Relaxed structures from a DFT study of Cl substituting for Ni at the (011) twin boundary in MnP-type NiSi

They can include metastable forms and reference structures, such as a clean host or a free molecule. Learned potentials proposed many of the starting structures, and made any amorphous part.

A slab (1 Cl, 79 Ni and 80 Si atoms), relaxed in r2SCAN with the first 24 atoms held:
160
Lattice="5.111 6.4961 0 -5.111 6.4961 0 0 0 40.47" pbc="T T F"
Si -0.293 2.347 19.711
Si 0.298 5.595 19.711
Si -0.293 8.843 19.711
Si 0.298 12.091 19.711
Si -2.95 4.055 20.719
Si 2.161 4.055 20.719
Si -2.156 7.303 20.719
Si 2.955 7.303 20.719
Ni 1.278 2.13 21.662
Ni -1.276 2.772 21.68
Ni -1.273 5.379 21.662
Ni 3.838 5.378 21.662
Ni -3.829 6.02 21.68
Ni 1.282 6.02 21.68
Ni 1.278 8.627 21.662
Ni -1.276 9.268 21.68
Si -0.399 0.802 22.62
Si 0.404 4.05 22.62
Si -0.399 7.298 22.62
Si 0.404 10.546 22.62
Si -2.842 5.568 23.636
Si 2.269 5.568 23.636
Si -2.263 8.816 23.636
Si 2.848 8.816 23.636
Cl -1.6 9.004 4.542
Si 2.998 8.94 6.521
Si -2.221 8.959 6.518
Si -2.972 5.667 6.586
Si 2.327 5.545 6.702
Ni -1.294 6.97 7.321
Ni 3.849 7.002 7.298
Ni 1.324 10.199 7.327
Ni 1.281 3.722 7.356
Ni -3.778 7.577 7.538
Ni 1.36 7.621 7.517
Ni -1.327 4.372 7.556
Si -0.381 9.009 8.115
Si 0.222 12.056 8.149
Si -0.353 2.427 8.245
Si 0.367 5.701 8.209
Si -2.882 4.213 9.282
Si 2.236 4.222 9.293
Si -2.213 7.448 9.282
Si 2.884 7.461 9.267
Ni 1.233 2.273 10.017
Ni -1.22 5.525 10.043
Ni 3.885 5.536 10.037
Ni 1.229 8.776 10.029
Ni -3.812 6.101 10.313
Ni -1.298 9.358 10.27
Ni -1.309 2.85 10.371
Ni 1.312 6.11 10.361
Si -0.347 0.917 11.137
Si 0.373 4.162 11.134
Si -0.361 7.43 11.139
Si 0.352 10.666 11.118
Si -2.209 5.809 12.089
Si 2.914 5.813 12.104
Si -2.893 9.044 12.079
Si 2.193 9.052 12.093
Ni -1.238 3.865 12.878
Ni -3.868 7.111 12.891
Ni 1.236 7.112 12.887
Ni -1.236 10.355 12.873
Ni 1.324 4.442 13.218
Ni -1.318 7.686 13.232
Ni 3.798 7.704 13.213
Ni 1.314 10.94 13.207
Si 0.369 2.503 13.995
Si -0.359 5.741 13.998
Si 0.36 8.998 13.999
Si -0.359 12.25 13.998
Si -2.194 4.113 14.961
Si 2.924 4.112 14.961
Si -2.917 7.363 14.973
Si 2.199 7.362 14.963
Ni -1.236 2.168 15.738
Ni -3.871 5.413 15.741
Ni 1.243 5.413 15.738
Ni -1.235 8.663 15.747
Ni 1.317 2.752 16.083
Ni -1.312 5.998 16.083
Ni 3.8 5.996 16.084
Ni 1.316 9.246 16.084
Si 0.368 0.803 16.877
Si -0.365 4.05 16.875
Si 0.372 7.296 16.877
Si -0.366 10.545 16.879
Si -2.903 5.649 17.826
Si 2.21 5.647 17.826
Si -2.204 8.897 17.829
Si 2.907 8.896 17.824
Ni 1.242 3.717 18.601
Ni -1.237 6.965 18.6
Ni 3.874 6.965 18.601
Ni 1.243 10.214 18.6
Ni -1.333 4.27 18.977
Ni -3.773 7.518 18.98
Ni 1.339 7.518 18.977
Ni -1.334 10.767 18.98
Ni -1.215 4.238 24.356
Ni -3.89 7.486 24.355
Ni 1.221 7.486 24.355
Ni -1.215 10.735 24.355
Ni 1.318 3.692 24.743
Ni -1.312 6.94 24.743
Ni 3.799 6.94 24.743
Ni 1.318 10.188 24.743
Si -0.34 2.37 25.515
Si 0.346 5.619 25.515
Si -0.34 8.867 25.515
Si 0.346 12.115 25.515
Si -2.186 4.018 26.464
Si 2.925 4.018 26.464
Si -2.919 7.266 26.464
Si 2.192 7.266 26.464
Ni 1.244 2.715 27.267
Ni -1.238 5.963 27.267
Ni 3.873 5.963 27.267
Ni 1.244 9.211 27.267
Ni -1.315 2.132 27.596
Ni -3.79 5.38 27.596
Ni 1.321 5.38 27.596
Ni -1.315 8.629 27.596
Si 0.357 0.827 28.376
Si -0.351 4.075 28.376
Si 0.357 7.323 28.376
Si -0.351 10.571 28.376
Si -2.192 5.676 29.345
Si 2.919 5.676 29.345
Si -2.913 8.924 29.345
Si 2.198 8.924 29.345
Ni 1.252 4.366 30.13
Ni -1.246 7.614 30.13
Ni 3.865 7.614 30.131
Ni 1.252 10.862 30.131
Ni -1.32 3.785 30.438
Ni -3.785 7.033 30.438
Ni 1.326 7.034 30.438
Ni -1.32 10.281 30.438
Si 0.34 2.474 31.209
Si -0.334 5.721 31.209
Si 0.34 8.97 31.209
Si -0.334 12.217 31.209
Si -2.899 3.955 32.261
Si 2.213 3.955 32.261
Si -2.207 7.203 32.261
Si 2.904 7.203 32.261
Ni -1.206 2.643 32.952
Ni -3.9 5.891 32.952
Ni 1.211 5.891 32.953
Ni -1.206 9.139 32.952
Ni 1.279 2.009 33.188
Ni -1.272 5.256 33.188
Ni 3.839 5.256 33.188
Ni 1.278 8.505 33.188
Si -0.4 0.707 33.964
Si 0.406 3.955 33.965
Si -0.4 7.203 33.964
Si 0.406 10.451 33.965

A slab (80 Ni and 80 Si atoms), relaxed in r2SCAN with the first 24 atoms held:
160
Lattice="5.111 6.4961 0 -5.111 6.4961 0 0 0 40.47" pbc="T T F"
Si -0.293 2.347 19.711
Si 0.298 5.595 19.711
Si -0.293 8.843 19.711
Si 0.298 12.091 19.711
Si -2.95 4.055 20.719
Si 2.161 4.055 20.719
Si -2.156 7.303 20.719
Si 2.955 7.303 20.719
Ni 1.278 2.13 21.662
Ni -1.276 2.772 21.68
Ni -1.273 5.379 21.662
Ni 3.838 5.378 21.662
Ni -3.829 6.02 21.68
Ni 1.282 6.02 21.68
Ni 1.278 8.627 21.662
Ni -1.276 9.268 21.68
Si -0.399 0.802 22.62
Si 0.404 4.05 22.62
Si -0.399 7.298 22.62
Si 0.404 10.546 22.62
Si -2.842 5.568 23.636
Si 2.269 5.568 23.636
Si -2.263 8.816 23.636
Si 2.848 8.816 23.636
Ni -0.25 8.927 6.065
Si -2.369 8.842 6.343
Si 2.973 8.944 6.449
Si -2.967 5.694 6.58
Si 2.399 5.477 6.745
Ni 1.27 3.678 7.326
Ni -1.278 6.987 7.279
Ni 3.845 7.026 7.268
Ni 1.334 10.227 7.285
Ni -1.337 4.367 7.523
Ni 1.363 7.581 7.503
Ni -3.81 7.566 7.61
Si 0.182 12.035 8.121
Si 0.357 5.668 8.177
Si -0.39 2.439 8.261
Si -0.305 8.985 8.26
Si -2.873 4.181 9.273
Si 2.239 4.183 9.268
Si -2.191 7.479 9.254
Si 2.893 7.451 9.257
Ni 1.225 2.259 10.036
Ni -1.224 5.524 10.022
Ni 3.875 5.514 10.035
Ni 1.245 8.751 10.066
Ni -3.813 6.106 10.253
Ni 1.31 6.092 10.331
Ni -1.293 9.367 10.317
Ni -1.311 2.836 10.393
Si -0.35 0.893 11.133
Si 0.369 4.158 11.122
Si -0.365 7.407 11.135
Si 0.374 10.683 11.12
Si -2.218 5.806 12.068
Si 2.906 5.81 12.098
Si -2.898 9.052 12.09
Si 2.197 9.061 12.121
Ni -1.234 3.871 12.878
Ni -3.866 7.114 12.879
Ni 1.234 7.114 12.879
Ni -1.232 10.363 12.871
Ni 1.319 4.448 13.211
Ni -1.318 7.686 13.223
Ni 3.801 7.7 13.213
Ni 1.32 10.945 13.219
Si 0.367 2.508 13.997
Si -0.36 5.746 13.998
Si 0.357 9 14.002
Si -0.356 12.251 13.998
Si -2.192 4.111 14.964
Si 2.92 4.111 14.955
Si -2.917 7.36 14.965
Si 2.198 7.361 14.96
Ni -1.235 2.166 15.74
Ni -3.871 5.413 15.742
Ni 1.243 5.413 15.738
Ni -1.237 8.662 15.743
Ni 1.318 2.748 16.084
Ni -1.312 5.998 16.083
Ni 3.799 5.995 16.082
Ni 1.316 9.243 16.086
Si 0.369 0.8 16.877
Si -0.364 4.049 16.874
Si 0.371 7.295 16.877
Si -0.366 10.544 16.876
Si -2.903 5.648 17.826
Si 2.209 5.647 17.825
Si -2.203 8.896 17.828
Si 2.908 8.896 17.825
Ni 1.242 3.717 18.6
Ni -1.237 6.964 18.6
Ni 3.873 6.964 18.6
Ni 1.242 10.213 18.6
Ni -1.333 4.27 18.976
Ni -3.773 7.518 18.978
Ni 1.339 7.518 18.977
Ni -1.334 10.767 18.978
Ni -1.215 4.238 24.355
Ni -3.89 7.486 24.355
Ni 1.221 7.486 24.355
Ni -1.215 10.735 24.355
Ni 1.318 3.692 24.743
Ni -1.312 6.94 24.744
Ni 3.799 6.94 24.743
Ni 1.318 10.188 24.743
Si -0.339 2.37 25.516
Si 0.346 5.619 25.516
Si -0.34 8.867 25.515
Si 0.346 12.115 25.516
Si -2.186 4.018 26.464
Si 2.925 4.018 26.464
Si -2.919 7.266 26.464
Si 2.192 7.266 26.464
Ni 1.244 2.715 27.267
Ni -1.238 5.963 27.267
Ni 3.873 5.963 27.267
Ni 1.244 9.211 27.267
Ni -1.315 2.132 27.596
Ni -3.79 5.38 27.596
Ni 1.321 5.38 27.596
Ni -1.315 8.628 27.596
Si 0.357 0.826 28.376
Si -0.351 4.074 28.376
Si 0.357 7.322 28.376
Si -0.351 10.571 28.376
Si -2.192 5.675 29.345
Si 2.919 5.675 29.345
Si -2.913 8.923 29.345
Si 2.198 8.923 29.345
Ni 1.252 4.366 30.131
Ni -1.246 7.614 30.131
Ni 3.865 7.614 30.131
Ni 1.252 10.862 30.131
Ni -1.32 3.785 30.439
Ni -3.785 7.033 30.439
Ni 1.326 7.033 30.439
Ni -1.32 10.281 30.439
Si 0.34 2.473 31.21
Si -0.333 5.721 31.21
Si 0.34 8.969 31.21
Si -0.333 12.217 31.21
Si -2.898 3.955 32.261
Si 2.213 3.954 32.262
Si -2.207 7.202 32.262
Si 2.904 7.202 32.262
Ni -1.206 2.642 32.952
Ni -3.899 5.891 32.953
Ni 1.211 5.891 32.953
Ni -1.206 9.139 32.953
Ni 1.279 2.008 33.189
Ni -1.272 5.256 33.189
Ni 3.839 5.256 33.189
Ni 1.279 8.504 33.189
Si -0.4 0.706 33.965
Si 0.406 3.954 33.965
Si -0.4 7.202 33.965
Si 0.406 10.45 33.965
